Relaxed structures from a DFT study of the reaction As (adatom) + Si (top layer) → As (top layer) + Si (adatom) (incorporation of an adatom) on clean Si(001)-2×1, strained by +3.0% in its plane

They can include metastable forms and reference structures, such as a clean host or a free molecule. Learned potentials proposed many of the starting structures, and made any amorphous part.

A slab (AsH32Si112, net moment 1 μB), relaxed in r2SCAN+rVV10 with the first 64 atoms held:
145
Lattice="15.836 0 0 0 15.836 0 0 0 22.5" pbc="T T F"
H 1.98 0.826 6
H 5.939 0.826 6
H 9.898 0.826 6
H 13.857 0.826 6
H 1.98 3.134 6
H 5.939 3.134 6
H 9.898 3.134 6
H 13.857 3.134 6
H 1.98 4.785 6
H 5.939 4.785 6
H 9.898 4.785 6
H 13.857 4.785 6
H 1.98 7.093 6
H 5.939 7.093 6
H 9.898 7.093 6
H 13.857 7.093 6
H 1.98 8.743 6
H 5.939 8.743 6
H 9.898 8.743 6
H 13.857 8.743 6
H 1.98 11.052 6
H 5.939 11.052 6
H 9.898 11.052 6
H 13.857 11.052 6
H 1.98 12.703 6
H 5.939 12.703 6
H 9.898 12.703 6
H 13.857 12.703 6
H 1.98 15.011 6
H 5.939 15.011 6
H 9.898 15.011 6
H 13.857 15.011 6
Si 1.98 1.98 6.943
Si 5.939 1.98 6.943
Si 9.898 1.98 6.943
Si 13.857 1.98 6.943
Si 1.98 5.939 6.943
Si 5.939 5.939 6.943
Si 9.898 5.939 6.943
Si 13.857 5.939 6.943
Si 1.98 9.898 6.943
Si 5.939 9.898 6.943
Si 9.898 9.898 6.943
Si 13.857 9.898 6.943
Si 1.98 13.857 6.943
Si 5.939 13.857 6.943
Si 9.898 13.857 6.943
Si 13.857 13.857 6.943
Si 0 1.98 8.273
Si 3.959 1.98 8.273
Si 7.918 1.98 8.273
Si 11.877 1.98 8.273
Si 0 5.939 8.273
Si 3.959 5.939 8.273
Si 7.918 5.939 8.273
Si 11.877 5.939 8.273
Si 0 9.898 8.273
Si 3.959 9.898 8.273
Si 7.918 9.898 8.273
Si 11.877 9.898 8.273
Si 0 13.857 8.273
Si 3.959 13.857 8.273
Si 7.918 13.857 8.273
Si 11.877 13.857 8.273
Si 3.983 0.002 9.609
Si 7.874 -0.001 9.601
Si 11.893 -0.001 9.599
Si 15.793 0.001 9.598
Si 3.999 3.958 9.599
Si 7.891 3.958 9.593
Si 11.924 3.961 9.599
Si 15.819 3.958 9.6
Si 3.971 7.922 9.593
Si 7.881 7.918 9.6
Si 11.904 7.918 9.591
Si 15.798 7.923 9.589
Si 4.013 11.878 9.595
Si 7.906 11.874 9.608
Si 11.911 11.873 9.611
Si 15.81 11.873 9.611
Si 9.88 0.002 10.838
Si 1.995 3.96 10.84
Si 9.907 3.962 10.817
Si 1.959 7.932 10.836
Si 9.897 7.901 10.831
Si 2.007 11.878 10.823
Si 1.961 15.828 10.839
Si 9.912 11.853 10.865
Si 5.932 0.003 11.04
Si 5.95 3.963 11.02
Si 13.875 3.963 11.025
Si 5.913 7.937 11
Si 13.852 7.936 10.997
Si 5.959 11.884 11.028
Si 13.858 11.863 11.045
Si 13.837 15.832 11.016
Si 1.965 1.981 12.12
Si 9.877 1.995 12.097
Si 1.961 5.942 12.115
Si 9.891 5.921 12.096
Si 1.978 9.908 12.115
Si 9.898 9.86 12.134
Si 1.983 13.848 12.113
Si 9.869 13.851 12.131
Si 5.979 1.994 12.422
Si 13.863 1.972 12.4
Si 5.939 5.966 12.365
Si 13.877 5.972 12.364
Si 5.918 9.898 12.401
Si 13.84 9.874 12.432
Si 5.931 13.859 12.424
Si 13.864 13.857 12.405
Si 11.778 5.929 13.531
Si 8.031 5.986 13.547
Si 0.114 1.875 13.62
Si 3.862 1.996 13.591
Si 8.097 1.967 13.644
Si 11.746 1.998 13.584
Si 3.855 5.936 13.579
Si 0.111 6.053 13.608
Si 0.116 9.813 13.621
Si 8.025 9.802 13.57
Si 3.831 10.022 13.633
Si 3.832 13.738 13.635
Si 11.763 13.808 13.606
Si 0.124 13.935 13.619
Si 8.026 13.929 13.637
Si 11.73 9.796 13.663
Si 2.924 7.972 14.308
Si 1.015 11.872 14.319
Si 2.929 15.791 14.312
Si 0.806 3.966 14.426
Si 10.808 15.825 14.353
Si 8.733 11.848 14.497
Si 3.096 3.967 14.631
Si 11.014 11.822 14.629
Si 11.196 3.993 14.725
Si 8.618 4.037 14.778
Si 10.968 7.793 14.775
Si 8.593 0.021 14.946
Si 0.706 7.932 14.969
As 8.532 7.884 14.991
Si 3.242 11.879 15.029
Si 0.708 15.821 14.965
Si 9.978 5.067 16.349

A slab (AsH32Si112, net moment 1 μB), relaxed in r2SCAN+rVV10 with the first 64 atoms held:
145
Lattice="15.836 0 0 0 15.836 0 0 0 22.5" pbc="T T F"
H 1.98 0.826 6
H 5.939 0.826 6
H 9.898 0.826 6
H 13.857 0.826 6
H 1.98 3.134 6
H 5.939 3.134 6
H 9.898 3.134 6
H 13.857 3.134 6
H 1.98 4.785 6
H 5.939 4.785 6
H 9.898 4.785 6
H 13.857 4.785 6
H 1.98 7.093 6
H 5.939 7.093 6
H 9.898 7.093 6
H 13.857 7.093 6
H 1.98 8.743 6
H 5.939 8.743 6
H 9.898 8.743 6
H 13.857 8.743 6
H 1.98 11.052 6
H 5.939 11.052 6
H 9.898 11.052 6
H 13.857 11.052 6
H 1.98 12.703 6
H 5.939 12.703 6
H 9.898 12.703 6
H 13.857 12.703 6
H 1.98 15.011 6
H 5.939 15.011 6
H 9.898 15.011 6
H 13.857 15.011 6
Si 1.98 1.98 6.943
Si 5.939 1.98 6.943
Si 9.898 1.98 6.943
Si 13.857 1.98 6.943
Si 1.98 5.939 6.943
Si 5.939 5.939 6.943
Si 9.898 5.939 6.943
Si 13.857 5.939 6.943
Si 1.98 9.898 6.943
Si 5.939 9.898 6.943
Si 9.898 9.898 6.943
Si 13.857 9.898 6.943
Si 1.98 13.857 6.943
Si 5.939 13.857 6.943
Si 9.898 13.857 6.943
Si 13.857 13.857 6.943
Si 0 1.98 8.273
Si 3.959 1.98 8.273
Si 7.918 1.98 8.273
Si 11.877 1.98 8.273
Si 0 5.939 8.273
Si 3.959 5.939 8.273
Si 7.918 5.939 8.273
Si 11.877 5.939 8.273
Si 0 9.898 8.273
Si 3.959 9.898 8.273
Si 7.918 9.898 8.273
Si 11.877 9.898 8.273
Si 0 13.857 8.273
Si 3.959 13.857 8.273
Si 7.918 13.857 8.273
Si 11.877 13.857 8.273
Si 7.904 0.005 9.604
Si 11.918 0.007 9.604
Si 15.819 0 9.602
Si 3.978 3.961 9.604
Si 7.874 3.961 9.601
Si 11.896 3.958 9.601
Si 15.784 3.959 9.592
Si 4.001 7.921 9.593
Si 7.896 7.915 9.595
Si 11.924 7.912 9.593
Si 15.823 7.918 9.599
Si 3.982 11.875 9.605
Si 7.87 11.874 9.604
Si 11.892 11.876 9.602
Si 15.796 11.877 9.601
Si 4.004 15.834 9.598
Si 2 0.008 10.838
Si 1.95 3.96 10.822
Si 9.882 3.961 10.835
Si 2.002 7.909 10.837
Si 9.916 7.904 10.822
Si 1.966 11.876 10.84
Si 9.877 11.867 10.84
Si 9.915 0.021 10.853
Si 5.956 -0.001 11.017
Si 13.873 0.01 11.023
Si 5.926 3.967 11.028
Si 13.84 3.955 11.021
Si 5.948 7.924 11.009
Si 13.876 7.909 11.01
Si 5.925 11.87 11.042
Si 13.838 11.878 11.022
Si 1.972 1.989 12.11
Si 1.977 5.93 12.112
Si 9.9 5.93 12.109
Si 2.002 9.897 12.119
Si 9.884 9.874 12.101
Si 1.998 13.855 12.12
Si 9.893 13.859 12.116
Si 9.911 2.006 12.15
Si 5.921 1.979 12.392
Si 13.864 1.982 12.414
Si 13.872 5.94 12.394
Si 5.935 5.96 12.396
Si 5.956 9.876 12.421
Si 13.846 9.885 12.386
Si 5.943 13.863 12.409
Si 13.837 13.865 12.399
Si 3.832 1.905 13.611
Si 11.77 1.939 13.633
Si 8 2.038 13.621
Si 0.123 2.103 13.629
Si 0.123 5.817 13.629
Si 11.769 5.928 13.583
Si 3.841 6.023 13.616
Si 8.049 6.004 13.569
Si 3.853 9.79 13.618
Si 11.749 9.835 13.599
Si 0.106 9.905 13.587
Si 8.077 9.881 13.6
Si 0.102 13.846 13.587
Si 8.037 13.761 13.618
Si 11.745 13.95 13.624
Si 3.849 13.959 13.616
Si 1.029 0.052 14.307
Si 2.941 3.966 14.316
Si 1.032 7.865 14.31
Si 10.855 11.88 14.322
Si 8.924 15.834 14.338
Si 3.148 11.875 14.434
Si 0.859 11.876 14.636
Si 11.171 3.955 14.729
Si 10.991 7.875 14.7
Si 8.653 4.029 14.752
Si 11.144 0.024 14.906
Si 8.636 11.827 14.871
Si 3.249 0.017 14.951
Si 0.712 3.961 15.025
Si 3.251 7.904 14.965
As 8.566 7.916 14.986
Si 9.924 4.064 16.675
